Relaxed structures: I4/mmm Rb2HgO2(001) on Pm-3m SrTiO3(100)

1 cell of Rb2HgO2(001) on 1 of SrTiO3(100), with [100] along [010]; the film is strained by −4.5% and −4.5% in the plane and +2.9% along its normal. The learned potential PET-MAD placed the film on the substrate, for up to three pairs of terminations. DFT then relaxed up to 6 Å on each side of the interface, with the rest of the substrate held and the rest of the film rigid, and the same atoms of each slab alone.

The interface (3 Hg, 21 O, 6 Rb, 5 Sr and 5 Ti atoms), relaxed in r2SCAN+rVV10:
40
Lattice="3.902 0 0 0 3.902 0 0 0 53.76" pbc="T T F"
O 1.948 1.948 7.456
Sr 0.004 0.002 7.664
O 3.901 1.949 9.402
Ti 1.952 1.952 9.356
O 1.95 3.9 9.401
Sr 0.002 0.001 11.41
O 1.95 1.949 11.367
O 1.951 0 13.302
O 0 1.951 13.302
Ti 1.951 1.951 13.302
Sr 0 0 15.253
O 1.951 1.951 15.253
O 1.951 0 17.204
O 0 1.951 17.204
Ti 1.951 1.951 17.204
Sr 0 0 19.155
O 1.951 1.951 19.155
O 1.945 0.005 21.097
Ti 1.964 1.94 21.095
O 3.896 1.956 21.098
O 1.943 1.958 23.05
Sr 0.012 3.892 23.079
O 1.94 0.016 24.931
O 3.885 1.961 24.931
Ti 1.978 1.925 24.952
Rb 0.003 3.899 26.939
O 1.952 1.951 27.122
Hg 1.95 1.946 29.082
O 1.948 1.941 31.045
Rb 3.899 3.893 31.566
Rb 1.948 1.941 33.917
O 3.9 3.892 34.427
Hg 3.899 3.892 36.411
O 3.899 3.892 38.396
Rb 1.948 1.942 38.905
Rb 3.899 3.892 41.255
O 1.948 1.941 41.765
Hg 1.951 1.944 43.733
O 1.956 1.945 45.702
Rb 0.004 3.896 46.312

The strained slab of I4/mmm Rb2HgO2(001) alone (3 Hg, 6 O and 6 Rb atoms), relaxed in r2SCAN+rVV10:
15
Lattice="3.902 0 0 0 3.902 0 0 0 33.6" pbc="T T F"
Rb 3.893 0.009 6.938
O 1.942 1.96 7.502
Hg 1.937 1.954 9.47
O 1.933 1.948 11.438
Rb 3.885 3.9 11.966
Rb 1.934 1.948 14.317
O 3.885 3.899 14.827
Hg 3.885 3.899 16.812
O 3.885 3.899 18.796
Rb 1.934 1.948 19.305
Rb 3.885 3.899 21.655
O 1.934 1.948 22.165
Hg 1.937 1.951 24.133
O 1.942 1.952 26.102
Rb 3.892 0.001 26.712

The interface (3 Hg, 21 O, 6 Rb, 5 Sr and 5 Ti atoms), relaxed in r2SCAN+rVV10:
40
Lattice="3.902 0 0 0 3.902 0 0 0 53.76" pbc="T T F"
O 1.989 0.035 7.205
O 0.046 1.979 7.212
Ti 1.89 1.905 7.299
Sr 3.867 3.886 9.04
O 1.97 1.957 9.14
O 1.979 0.001 11.091
Ti 1.908 1.948 11.108
O 0.022 1.952 11.09
Sr 0 0 13.03
O 1.951 1.951 13.03
O 1.951 0 14.98
O 0 1.951 14.98
Ti 1.951 1.951 14.98
Sr 0 0 16.931
O 1.951 1.951 16.931
O 1.951 0 18.883
O 0 1.951 18.883
Ti 1.951 1.951 18.883
Sr 0 0.001 20.799
O 1.951 1.951 20.819
O 1.951 0 22.784
O 0 1.952 22.784
Ti 1.951 1.953 22.813
Sr 0 0.002 24.6
O 1.951 1.951 24.721
Rb 1.951 1.952 27.298
O 3.902 0.001 27.385
Hg 3.901 3.899 29.36
O 3.9 3.894 31.327
Rb 1.949 1.944 31.861
Rb 3.901 3.894 34.211
O 1.95 1.943 34.721
Hg 1.949 1.944 36.706
O 1.949 1.943 38.69
Rb 3.9 3.895 39.199
Rb 1.95 1.943 41.55
O 3.901 3.894 42.06
Hg 0.002 3.897 44.028
O 0.006 3.898 45.996
Rb 1.956 1.947 46.606
